Relaxed structures: Fm-3m Pt(110) on Fd-3m TiW(110) [bcc (110)]

8 cells of Pt(110) on 3 of TiW(110), with [001] along [1-1-2]; the film is strained by −1.3% and −1.3% in the plane and +2.4% along its normal. The learned potential PET-MAD placed the film on the substrate, for up to three pairs of terminations. DFT then relaxed up to 6 Å on each side of the interface, with the rest of the substrate held and the rest of the film rigid, and the same atoms of each slab alone.

The interface (Pt72Ti36W36), relaxed in r2SCAN+rVV10:
144
Lattice="4.4839 6.3411 0 -8.9677 6.3411 0 0 0 38.4" pbc="T T F"
Ti -2.241 3.147 6.958
Ti -4.483 4.777 6.96
Ti 0.001 4.777 6.96
Ti -6.725 9.488 6.958
Ti -2.241 9.488 6.958
Ti -4.483 11.118 6.96
W 0 1.574 7.144
W -6.725 6.344 7.138
W -2.241 6.344 7.138
W 2.243 6.344 7.138
W -4.484 7.915 7.144
W 0 7.915 7.144
Ti -2.243 1.586 9.241
W -4.485 3.178 9.201
W -0.001 3.178 9.201
W -2.242 4.745 9.201
W 2.242 4.745 9.201
Ti -4.485 6.337 9.243
Ti -0.001 6.337 9.243
Ti -6.726 7.927 9.241
Ti -2.242 7.927 9.241
W -4.485 9.519 9.201
W -2.242 11.087 9.201
Ti -4.485 12.678 9.243
W 0 1.585 11.462
Ti -2.242 3.171 11.462
Ti 2.242 3.171 11.462
Ti -4.484 4.756 11.462
Ti 0 4.756 11.462
W -6.726 6.341 11.462
W -2.242 6.341 11.462
W 2.242 6.341 11.462
W -4.484 7.926 11.462
W 0 7.926 11.462
Ti -2.242 9.512 11.462
Ti -4.484 11.097 11.462
Ti 0.003 0.008 13.732
W 0.006 3.165 13.674
W -2.233 4.739 13.683
W -6.72 4.758 13.692
W 2.236 4.76 13.671
Ti -4.459 6.33 13.713
Ti -0.014 6.359 13.707
Ti -6.712 7.907 13.709
Ti -2.266 7.937 13.71
Ti 2.239 7.92 13.734
W -4.493 9.528 13.681
W -0.005 9.512 13.693
Ti 2.239 3.166 15.878
Ti 0.003 4.751 15.879
W -2.243 6.333 15.912
W -4.482 7.932 15.913
Ti -2.246 9.562 15.943
Ti -4.495 11.175 15.945
W 0.025 1.545 15.976
Ti -2.229 3.094 15.954
Ti -4.479 4.711 15.955
W -6.705 6.332 15.976
W 2.218 6.381 15.968
W -0.019 7.937 15.967
W 0.103 3.163 18.024
W -2.196 4.618 18.012
W 2.139 4.762 18.011
W -4.527 9.649 17.998
Ti -2.338 8.028 18.146
W -6.686 4.746 18.157
Ti -4.369 6.256 18.171
Ti -0.179 6.291 18.151
Ti -6.547 7.981 18.171
W -0.035 9.517 18.158
Ti -8.913 6.333 18.467
Ti 2.183 7.914 18.469
Pt 0.96 1.699 20.17
Pt -1.265 3.259 20.197
Pt -3.543 4.772 20.199
Pt 1.25 6.188 20.164
Pt -5.821 6.371 20.162
Pt -0.936 7.853 20.159
Pt -3.213 9.451 20.192
Pt -5.492 10.966 20.192
Pt -3.383 7.114 21.488
Pt 1.102 3.945 21.641
Pt -1.133 5.554 21.567
Pt 3.345 7.112 21.583
Pt -5.631 8.676 21.568
Pt 1.118 8.698 21.631
Pt -3.397 11.867 21.631
Pt -1.141 10.283 21.661
Pt -1.136 3.158 23.02
Pt 3.34 4.727 23.02
Pt -3.369 4.764 23.006
Pt -5.609 6.333 23.006
Pt 1.099 6.327 23.014
Pt -7.863 7.899 23.015
Pt -1.156 7.893 23.005
Pt -3.396 9.461 23.005
Pt 1.102 3.942 24.44
Pt -1.139 5.532 24.428
Pt -3.382 7.113 24.42
Pt 3.344 7.112 24.426
Pt -5.625 8.693 24.428
Pt 1.1 8.705 24.433
Pt -1.14 10.283 24.437
Pt -3.38 11.861 24.433
Pt 1.101 1.564 25.851
Pt -1.141 3.149 25.851
Pt -3.382 4.735 25.851
Pt 3.343 4.735 25.851
Pt -5.624 6.32 25.851
Pt 1.101 6.32 25.851
Pt -1.141 7.905 25.851
Pt -3.382 9.491 25.851
Pt 1.103 3.942 27.25
Pt -1.139 5.527 27.25
Pt -3.381 7.113 27.25
Pt 3.344 7.113 27.25
Pt -5.623 8.698 27.25
Pt 1.103 8.698 27.25
Pt -1.139 10.283 27.25
Pt -3.381 11.869 27.25
Pt 1.105 1.565 28.677
Pt -1.137 3.15 28.677
Pt -3.379 4.736 28.677
Pt 3.347 4.736 28.677
Pt -5.621 6.321 28.677
Pt 1.105 6.321 28.677
Pt -1.137 7.906 28.677
Pt -3.379 9.491 28.677
Pt 1.109 3.944 30.178
Pt -1.133 5.53 30.178
Pt -3.375 7.115 30.178
Pt 3.351 7.115 30.178
Pt -5.617 8.7 30.178
Pt 1.109 8.7 30.178
Pt -1.133 10.286 30.178
Pt -3.375 11.871 30.178
Pt -1.13 3.151 31.414
Pt -3.372 4.737 31.414
Pt -5.614 6.322 31.414
Pt 1.112 6.322 31.414
Pt -7.856 7.907 31.414
Pt -1.13 7.907 31.414
Pt -3.372 9.492 31.414
Pt -5.614 11.078 31.414

The strained slab of Fm-3m Pt(110) alone (Pt72), relaxed in r2SCAN+rVV10:
72
Lattice="4.4839 6.3411 0 -8.9677 6.3411 0 0 0 25.6" pbc="T T F"
Pt -1.135 3.138 7.274
Pt -3.377 4.724 7.274
Pt -5.619 6.309 7.274
Pt 1.107 6.309 7.274
Pt -7.86 7.894 7.274
Pt -1.136 7.894 7.274
Pt -3.378 9.479 7.274
Pt -5.619 11.064 7.274
Pt 1.105 3.931 8.513
Pt -1.137 5.516 8.512
Pt -3.379 7.101 8.513
Pt 3.347 7.101 8.511
Pt -5.621 8.687 8.514
Pt 1.105 8.687 8.512
Pt -1.137 10.272 8.512
Pt -3.379 11.857 8.512
Pt -1.14 3.138 10.002
Pt -3.382 4.723 10.002
Pt -5.624 6.308 10.002
Pt 1.102 6.309 10.002
Pt -7.866 7.894 10.002
Pt -1.14 7.894 10.002
Pt -3.382 9.479 10.002
Pt -5.624 11.065 10.002
Pt 1.1 3.93 11.398
Pt -1.141 5.516 11.398
Pt -3.383 7.101 11.398
Pt 3.342 7.101 11.397
Pt -5.625 8.686 11.398
Pt 1.1 8.686 11.397
Pt -1.142 10.272 11.398
Pt -3.383 11.857 11.398
Pt -1.142 3.138 12.806
Pt -3.384 4.723 12.806
Pt -5.626 6.308 12.806
Pt 1.1 6.308 12.806
Pt -7.868 7.894 12.806
Pt -1.142 7.894 12.806
Pt -3.384 9.479 12.806
Pt -5.626 11.064 12.806
Pt 1.101 3.93 14.205
Pt -1.141 5.516 14.205
Pt -3.383 7.101 14.205
Pt 3.343 7.101 14.205
Pt -5.625 8.686 14.205
Pt 1.101 8.686 14.205
Pt -1.141 10.271 14.205
Pt -3.383 11.857 14.205
Pt -1.139 3.139 15.631
Pt -3.381 4.724 15.631
Pt -5.623 6.309 15.631
Pt 1.103 6.309 15.631
Pt -7.865 7.894 15.631
Pt -1.139 7.894 15.631
Pt -3.381 9.48 15.631
Pt -5.623 11.065 15.631
Pt 1.107 3.933 17.132
Pt -1.135 5.518 17.132
Pt -3.377 7.103 17.132
Pt 3.349 7.103 17.132
Pt -5.619 8.688 17.132
Pt 1.107 8.688 17.132
Pt -1.135 10.274 17.132
Pt -3.377 11.859 17.132
Pt -1.132 3.139 18.369
Pt -3.374 4.725 18.369
Pt -5.616 6.31 18.369
Pt 1.11 6.31 18.369
Pt -7.858 7.895 18.369
Pt -1.132 7.895 18.369
Pt -3.374 9.481 18.369
Pt -5.616 11.066 18.369
